Relaxed structures from a DFT study of interstitial H in amorphous In-Ga-Zn oxide (In:Ga:Zn = 2:1:1)

They can include metastable forms and reference structures, such as a clean host or a free molecule. Learned potentials proposed many of the starting structures, and made any amorphous part.

A periodic cell (Ga18HIn36O99Zn18, charge -1), relaxed in r2SCAN:
172
Lattice="13.1053 0 0 0 13.1053 0 0 0 13.1053" pbc="T T T"
O 2.147 2.091 0.146
O 4.969 11.28 0.119
O 12.376 1.054 0.361
O 2.144 5.556 0.38
In 2.906 10.96 0.449
Zn 11.65 11.306 0.355
In 8.499 12.923 0.365
O 9.021 4.315 0.459
O 6.437 0.456 0.608
Ga 1.043 0.638 0.589
O 10.232 6.963 0.619
In 11.016 4.913 0.733
Ga 9.031 9.623 0.756
In 4.289 5.553 0.875
In 8 6.226 0.929
O 7.658 8.339 1.043
In 5.804 2.393 1.086
O 1.863 9.356 1.274
O 10.257 12.281 1.334
In 0.983 7.01 1.444
O 4.864 8.656 1.679
In 10.902 1.272 1.82
O 8.835 1.389 1.886
O 6.152 5.779 1.922
O 12.584 11.294 2.026
O 12.427 5.768 2.068
In 5.448 12.169 2.07
O 4.367 1.333 2.245
In 2.602 2.602 2.175
O 1.546 0.361 2.356
O 10.946 3.403 2.364
O 9.825 9.566 2.448
Ga 0.463 9.862 2.365
O 12.684 8.302 2.464
O 3.566 11.232 2.478
O 6.949 3.109 2.618
O 3.838 4.28 2.581
In 10.727 7.61 2.639
O 0.595 2.919 2.698
O 2.525 7.131 2.825
O 6.896 10.822 2.773
In 8.945 3.767 2.889
O 9.193 5.964 2.882
In 6.591 8.78 2.859
In 3.281 9.049 3.016
In 10.795 11.363 3.227
Zn 7.699 1.32 3.437
In 12.588 4.356 3.587
O 6.25 0.184 3.744
O 11.555 0.51 3.688
In 5.834 4.521 3.747
Zn 2.27 12.096 3.677
Zn 3.075 5.624 3.788
In 0.416 1.201 3.989
O 1.501 10.002 3.961
Ga 4.574 1.254 4.137
O 2.67 2.082 4.33
Zn 7.488 11.747 4.36
O 4.818 9.198 4.47
O 6.983 7.706 4.561
O 9.341 12.02 4.563
O 8.988 2.134 4.66
O 7.776 4.615 4.788
O 4.7 5.875 4.814
O 10.338 7.823 4.756
O 3.862 12.748 4.823
O 5.352 2.707 4.971
O 1.671 5.053 5.038
In 8.63 6.527 4.967
O 11.909 10.473 4.996
Zn 10.146 0.625 5.112
O 11.485 5.041 5.156
O 1.053 12.698 5.219
Ga 0.329 9.385 5.281
Ga 5.134 7.559 5.424
Zn 4.7 10.937 5.394
O 0.157 2.761 5.501
Ga 1.982 3.275 5.558
O 0.322 7.54 5.557
Zn 10.371 9.546 5.736
O 6.459 11.487 6.049
O 3.139 7.787 6.082
Ga 1.827 6.522 6.229
In 8.193 3.223 6.31
In 11.554 6.817 6.353
In 2.78 12.921 6.658
Zn 4.873 2.516 6.831
In 12.015 3.832 6.8
In 12.791 12.104 6.776
O 10.956 0.181 6.868
O 0.727 10.168 6.933
O 3.485 10.967 6.871
O 9.513 6.357 6.963
O 2.832 2.845 7.074
O 5.826 7.313 7.086
O 9.19 10.234 7.057
O 10.062 3.232 7.266
Zn 6.363 0.139 7.45
O 6.908 1.99 7.394
O 11.172 8.589 7.426
Ga 7.439 10.727 7.376
In 2.588 9.229 7.499
O 4.48 0.633 7.696
O 1.106 0.259 7.842
O 2.294 5.461 7.817
Zn 5.808 5.62 7.912
O 12.434 5.59 7.933
O 7.534 4.61 7.964
Zn 10.728 1.709 8.18
O 4.983 3.893 8.288
O 1.033 7.851 8.257
O 7.829 12.315 8.278
In 9.939 11.998 8.358
Ga 9.018 5.522 8.538
O 12.458 2.702 8.6
Zn 5.564 8.42 8.622
O 11.942 11.315 8.601
Ga 3.125 3.916 8.657
In 9.441 8.698 8.675
In 12.672 9.296 8.718
O 7.122 9.532 8.702
Ga 0.986 6.152 8.935
Ga 0.823 1.643 9.017
Zn 6.7 3.115 9.037
O 3.861 9.13 9.129
O 8.419 7.09 9.449
Zn 3.675 0.63 9.473
O 2.442 2.337 9.628
O 10.072 0.681 9.658
O 5.527 6.657 9.736
O 9.383 10.524 9.867
O 2.771 12.041 9.943
O 9.832 4.713 9.976
In 11.821 4.27 10.216
O 0.677 4.881 10.213
O 11.243 8.492 10.217
Ga 3.833 10.579 10.217
O 0.856 9.841 10.363
O 5.467 11.345 10.421
O 0.257 0.777 10.53
O 3.502 4.566 10.47
O 7.703 2.764 10.611
O 2.289 7.014 10.571
Ga 8.604 1.188 10.728
Ga 7.075 7.091 10.742
In 7.471 10.72 10.677
In 0.815 11.9 10.739
Ga 4.004 6.31 10.782
Zn 10.863 10.32 11.034
O 4.551 1.289 11.067
O 7.561 12.869 11.201
H 11.551 2.809 11.305
O 6.719 8.808 11.338
Ga 1.744 8.578 11.376
In 11.533 0.863 11.5
Zn 8.569 4.274 11.571
O 11.913 11.824 11.621
In 3.307 2.851 11.683
O 3.279 9.62 11.84
Zn 1.089 5.677 11.909
In 5.562 12.851 11.882
O 7.553 5.888 11.976
O 11.973 5.49 12.072
In 11.467 7.632 12.144
O 9.633 1.18 12.29
O 4.632 6.908 12.405
O 0.474 7.751 12.5
O 1.536 12.232 12.742
In 5.336 8.901 12.843
O 10.677 9.553 12.85
O 8.15 10.906 12.865
O 4.745 3.657 13.022

A periodic cell (Ga18HIn36O99Zn18, charge -1), relaxed in HSE06:
172
Lattice="13.1053 0 0 0 13.1053 0 0 0 13.1053" pbc="T T T"
O 4.931 11.333 0.135
O 2.154 2.108 0.163
O 12.375 1.074 0.368
O 2.194 5.573 0.354
Zn 11.632 11.293 0.382
In 8.513 12.944 0.383
O 9.025 4.335 0.465
In 2.893 10.987 0.476
O 6.452 0.457 0.618
Ga 1.04 0.663 0.608
O 10.257 6.98 0.644
In 11.014 4.938 0.731
In 4.324 5.501 0.838
Ga 9.029 9.637 0.771
In 8.003 6.229 0.926
In 5.785 2.369 1.104
O 7.711 8.326 1.098
O 1.857 9.378 1.271
In 0.991 6.977 1.421
O 10.263 12.305 1.357
O 4.866 8.682 1.653
In 10.918 1.277 1.84
O 8.857 1.417 1.887
O 6.159 5.752 1.9
O 12.499 5.697 2.005
O 12.572 11.252 2.048
In 5.451 12.152 2.074
In 2.597 2.586 2.199
O 4.356 1.321 2.25
O 10.941 3.407 2.345
O 1.533 0.356 2.37
O 12.67 8.253 2.43
Ga 0.447 9.816 2.376
O 3.846 4.258 2.549
O 9.839 9.604 2.453
O 3.567 11.225 2.493
O 6.943 3.103 2.603
In 10.694 7.655 2.635
O 0.599 2.889 2.733
In 8.936 3.755 2.828
O 2.488 7.152 2.833
In 6.576 8.775 2.845
O 6.874 10.807 2.792
O 9.202 5.95 2.876
In 3.277 9.048 2.994
In 10.804 11.377 3.246
Zn 7.702 1.326 3.436
In 12.575 4.338 3.544
O 6.252 0.178 3.729
O 11.568 0.522 3.698
In 5.837 4.506 3.739
Zn 3.091 5.624 3.73
Zn 2.267 12.088 3.686
In 0.425 1.189 4.021
O 1.486 9.973 3.96
Ga 4.572 1.238 4.139
O 2.671 2.066 4.338
Zn 7.484 11.735 4.369
O 6.982 7.699 4.535
O 4.798 9.172 4.454
O 9.338 12.036 4.551
O 8.983 2.13 4.658
O 10.319 7.817 4.745
O 7.764 4.606 4.772
O 4.707 5.88 4.77
O 3.864 12.74 4.835
In 8.616 6.511 4.934
O 5.335 2.702 4.957
O 1.71 5.033 5
O 11.9 10.443 5.003
Zn 10.151 0.628 5.123
O 11.537 5.028 5.13
O 1.049 12.681 5.239
Ga 0.331 9.384 5.301
Ga 5.141 7.55 5.406
Zn 4.698 10.906 5.404
O 0.178 2.736 5.537
Ga 1.988 3.267 5.558
O 0.331 7.541 5.604
Zn 10.376 9.526 5.769
O 3.137 7.772 6.107
O 6.458 11.456 6.056
Ga 1.851 6.491 6.171
In 8.207 3.232 6.291
In 11.535 6.808 6.311
In 2.788 12.885 6.664
Zn 4.868 2.538 6.83
In 12.004 3.814 6.777
In 12.804 12.104 6.808
O 10.974 0.168 6.877
O 9.517 6.292 6.9
O 3.451 10.931 6.853
O 0.717 10.158 6.954
O 2.85 2.876 7.074
O 5.812 7.324 7.075
O 9.189 10.223 7.088
O 10.072 3.188 7.225
Zn 6.365 0.161 7.426
O 6.897 2.017 7.364
Ga 7.446 10.739 7.399
O 11.157 8.546 7.452
In 2.566 9.198 7.516
O 4.471 0.623 7.693
O 1.122 0.265 7.839
O 2.249 5.459 7.791
Zn 5.83 5.635 7.919
O 12.403 5.585 7.863
O 7.545 4.618 7.953
Zn 10.751 1.704 8.19
O 7.849 12.35 8.235
O 4.979 3.919 8.299
O 1.018 7.88 8.364
In 9.936 12.009 8.362
Ga 9.025 5.543 8.511
O 12.461 2.719 8.605
Zn 5.56 8.436 8.608
O 11.914 11.294 8.589
Ga 3.119 3.933 8.657
In 9.458 8.736 8.718
In 12.653 9.301 8.738
O 7.103 9.569 8.735
Ga 0.878 6.127 8.831
Ga 0.815 1.645 9.016
Zn 6.718 3.126 9.016
O 3.86 9.16 9.122
O 8.423 7.115 9.417
Zn 3.663 0.638 9.471
O 2.425 2.352 9.631
O 10.073 0.679 9.661
O 5.549 6.676 9.74
O 9.839 4.719 9.936
O 9.365 10.553 9.889
O 2.764 12.046 9.954
O 0.624 4.954 10.194
O 11.228 8.519 10.24
Ga 3.832 10.595 10.222
In 11.804 4.264 10.268
O 0.835 9.867 10.4
O 0.229 0.761 10.511
O 3.48 4.571 10.48
O 5.465 11.338 10.469
O 7.721 2.76 10.593
O 2.352 7.047 10.634
Ga 8.604 1.178 10.726
Ga 7.095 7.116 10.74
In 7.462 10.72 10.72
Ga 4.033 6.306 10.782
In 0.829 11.911 10.782
O 4.527 1.272 11.079
Zn 10.854 10.342 11.054
O 7.545 12.873 11.193
H 11.548 2.804 11.326
Ga 1.741 8.597 11.377
O 6.726 8.813 11.387
In 11.533 0.847 11.518
Zn 8.573 4.284 11.551
In 3.313 2.843 11.686
O 11.921 11.83 11.651
Zn 1.188 5.739 11.846
O 3.283 9.64 11.854
In 5.565 12.863 11.897
O 7.608 5.922 11.963
O 11.903 5.51 12.054
In 11.473 7.639 12.155
O 9.633 1.161 12.279
O 4.694 6.871 12.401
O 0.475 7.746 12.496
In 5.255 8.886 12.804
O 1.547 12.263 12.761
O 10.662 9.554 12.857
O 8.158 10.933 12.892
O 4.778 3.622 12.999
